Relaxed structures from a DFT study of these cases:
- Rh (Fm-3m)
- pseudomorphic Rh on W(110)

They can include metastable forms and reference structures, such as a clean host or a free molecule. Learned potentials proposed many of the starting structures, and made any amorphous part.

Whole layers (RhW8), relaxed in r2SCAN+rVV10 with the first 2 atoms held:
9
Lattice="2.738 0 0 1.8254 2.5814 0 0 0 37.6" pbc="T T F"
W 0 0 2
W 0.913 1.291 4.236
W 1.827 2.581 6.475
W 0.915 1.289 8.708
W 1.828 2.577 10.95
W 0.914 1.287 13.18
W 2.731 0.002 15.415
W 3.624 1.306 17.661
Rh 2.236 2.288 19.645

Whole layers (RhW8), relaxed in PBEsol with the first 2 atoms held:
9
Lattice="2.7319 0 0 1.8212 2.5756 0 0 0 37.5154" pbc="T T F"
W 0 0 1.996
W 0.911 1.288 4.226
W 2.731 0.001 6.458
W 3.641 1.288 8.687
W 2.73 0.001 10.925
W 3.639 1.289 13.151
W 2.719 0.008 15.38
W 3.608 1.31 17.623
Rh 2.233 2.281 19.603

Whole layers (RhW8), relaxed in rev-vdW-DF2 with the first 2 atoms held:
9
Lattice="2.747 0 0 1.8314 2.5899 0 0 0 37.7237" pbc="T T F"
W 0 0 2.007
W 0.916 1.295 4.249
W 0 0.001 6.495
W 0.917 1.296 8.735
W 0.002 0.002 10.985
W 0.918 1.298 13.223
W 2.74 0.009 15.465
W 3.634 1.32 17.72
Rh 2.255 2.293 19.717

Whole layers (RhW8), relaxed in RPBE with the first 2 atoms held:
9
Lattice="2.7691 0 0 1.8461 2.6108 0 0 0 38.0271" pbc="T T F"
W 0 0 2.023
W 0.923 1.305 4.284
W 2.769 0 6.548
W 3.692 1.306 8.806
W 2.769 0.001 11.073
W 3.691 1.308 13.329
W 2.759 0.008 15.588
W 3.661 1.329 17.86
Rh 2.269 2.312 19.874

Whole layers (Rh2W8, net moment 1.5 μB), relaxed in r2SCAN+rVV10 with the first 2 atoms held:
10
Lattice="2.738 0 0 1.8254 2.5814 0 0 0 37.6" pbc="T T F"
W 0 0 2
W 0.913 1.291 4.236
W 0 0 6.476
W 0.914 1.291 8.709
W 1.828 2.581 10.951
W 0.918 1.289 13.183
W 1.837 2.577 15.421
W 0.928 1.284 17.655
Rh 2.373 0.264 19.708
Rh 1.049 1.201 21.792

Whole layers (Rh2W8, net moment 1.5 μB), relaxed in r2SCAN+rVV10 with the first 2 atoms held:
10
Lattice="2.738 0 0 1.8254 2.5814 0 0 0 37.6" pbc="T T F"
W 0 0 2
W 0.913 1.291 4.236
W 2.737 0.001 6.476
W 3.648 1.293 8.709
W 2.734 0.004 10.951
W 3.644 1.296 13.183
W 2.725 0.01 15.421
W 3.635 1.302 17.655
Rh 2.193 2.321 19.709
Rh 3.519 1.385 21.793

Whole layers (Rh2W8, net moment 0.2 μB), relaxed in PBEsol with the first 2 atoms held:
10
Lattice="2.7319 0 0 1.8212 2.5756 0 0 0 37.5154" pbc="T T F"
W 0 0 1.995
W 0.911 1.288 4.226
W 1.822 2.575 6.459
W 0.912 1.286 8.686
W 1.823 2.573 10.922
W 0.915 1.284 13.151
W 1.833 2.566 15.382
W 0.927 1.274 17.61
Rh 2.351 0.268 19.666
Rh 1.021 1.209 21.706

Whole layers (Rh2W8, net moment 0.7 μB), relaxed in rev-vdW-DF2 with the first 2 atoms held:
10
Lattice="2.747 0 0 1.8314 2.5899 0 0 0 37.7237" pbc="T T F"
W 0 0 2.007
W 0.916 1.295 4.249
W 1.832 2.589 6.495
W 0.916 1.293 8.735
W 1.833 2.587 10.983
W 0.918 1.29 13.223
W 1.841 2.58 15.467
W 0.93 1.281 17.707
Rh 2.354 0.274 19.773
Rh 1.019 1.219 21.852

Whole layers (Rh2W8, net moment 1.1 μB), relaxed in RPBE with the first 2 atoms held:
10
Lattice="2.7691 0 0 1.8461 2.6108 0 0 0 38.0271" pbc="T T F"
W 0 0 2.023
W 0.923 1.305 4.284
W 1.846 2.61 6.549
W 0.924 1.304 8.806
W 1.848 2.608 11.073
W 0.926 1.301 13.331
W 1.856 2.601 15.593
W 0.937 1.293 17.852
Rh 2.375 0.276 19.931
Rh 1.036 1.224 22.06

Whole layers (Rh3W8, net moment 0.7 μB), relaxed in r2SCAN+rVV10 with the first 2 atoms held:
11
Lattice="2.738 0 0 1.8254 2.5814 0 0 0 37.6" pbc="T T F"
W 0 0 2
W 0.913 1.291 4.236
W 1.825 2.581 6.476
W 0.913 1.29 8.709
W 1.826 2.581 10.95
W 0.915 1.289 13.183
W 1.834 2.575 15.417
W 0.926 1.281 17.65
Rh 2.354 0.272 19.705
Rh 1.043 1.198 21.803
Rh 2.421 2.161 23.805

Whole layers (Rh3W8, net moment 2.4 μB), relaxed in r2SCAN+rVV10 with the first 2 atoms held:
11
Lattice="2.738 0 0 1.8254 2.5814 0 0 0 37.6" pbc="T T F"
W 0 0 2
W 0.913 1.291 4.236
W 0 0 6.476
W 3.65 1.291 8.709
W 0 0 10.95
W 0.913 1.29 13.182
W 1.832 2.577 15.417
W 0.923 1.284 17.651
Rh 2.358 0.27 19.692
Rh 1.036 1.204 21.808
Rh 2.397 0.24 23.83

Whole layers (Rh3W8), relaxed in PBEsol with the first 2 atoms held:
11
Lattice="2.7319 0 0 1.8212 2.5756 0 0 0 37.5154" pbc="T T F"
W 0 0 1.995
W 0.911 1.288 4.226
W 1.821 2.575 6.459
W 0.91 1.286 8.686
W 1.822 2.574 10.923
W 0.913 1.285 13.15
W 1.831 2.567 15.379
W 0.925 1.276 17.611
Rh 2.339 0.276 19.66
Rh 1.037 1.197 21.741
Rh 2.402 0.233 23.707

Whole layers (Rh3W8), relaxed in rev-vdW-DF2 with the first 2 atoms held:
11
Lattice="2.747 0 0 1.8314 2.5899 0 0 0 37.7237" pbc="T T F"
W 0 0 2.007
W 0.916 1.295 4.249
W 1.831 2.589 6.495
W 0.915 1.294 8.735
W 1.832 2.589 10.984
W 0.918 1.292 13.223
W 1.841 2.582 15.465
W 0.931 1.284 17.708
Rh 2.348 0.281 19.77
Rh 1.039 1.207 21.878
Rh 2.409 0.239 23.868

Whole layers (Rh3W8, net moment 0.3 μB), relaxed in RPBE with the first 2 atoms held:
11
Lattice="2.7691 0 0 1.8461 2.6108 0 0 0 38.0271" pbc="T T F"
W 0 0 2.023
W 0.923 1.305 4.284
W 0.001 0.002 6.549
W 0.925 1.309 8.806
W 0.003 0.004 11.073
W 0.928 1.308 13.33
W 1.858 2.61 15.589
W 0.939 1.302 17.85
Rh 2.37 0.29 19.929
Rh 1.056 1.219 22.075
Rh 2.436 0.244 24.093

Whole layers (RhW8), relaxed in r2SCAN+rVV10 with the first 2 atoms held:
9
Lattice="2.738 0 0 1.8254 2.5814 0 0 0 37.6" pbc="T T F"
W 0 0 2
W 0.913 1.291 4.236
W 0 0 6.474
W 0.915 1.289 8.71
W 1.83 2.579 10.946
W 0.923 1.284 13.18
W 1.832 2.578 15.401
Rh 3.279 1.554 17.522
W 1.923 2.512 19.596

Whole layers (RhW8), relaxed in PBEsol with the first 2 atoms held:
9
Lattice="2.7319 0 0 1.8212 2.5756 0 0 0 37.5154" pbc="T T F"
W 0 0 1.996
W 0.911 1.288 4.226
W 2.731 0 6.457
W 0.911 1.287 8.688
W 1.825 2.573 10.92
W 0.92 1.281 13.148
W 1.829 2.57 15.367
Rh 3.248 1.566 17.483
W 1.905 2.515 19.556

Whole layers (RhW8), relaxed in rev-vdW-DF2 with the first 2 atoms held:
9
Lattice="2.747 0 0 1.8314 2.5899 0 0 0 37.7237" pbc="T T F"
W 0 0 2.007
W 0.916 1.295 4.249
W 0 0 6.493
W 0.918 1.294 8.737
W 1.836 2.587 10.982
W 0.927 1.287 13.223
W 1.842 2.583 15.454
Rh 3.264 1.576 17.586
W 1.918 2.528 19.678

Whole layers (RhW8), relaxed in RPBE with the first 2 atoms held:
9
Lattice="2.7691 0 0 1.8461 2.6108 0 0 0 38.0271" pbc="T T F"
W 0 0 2.023
W 0.923 1.305 4.284
W 1.847 2.61 6.547
W 0.926 1.303 8.808
W 1.853 2.606 11.069
W 0.937 1.297 13.328
W 1.858 2.603 15.574
Rh 3.295 1.587 17.732
W 1.938 2.546 19.84
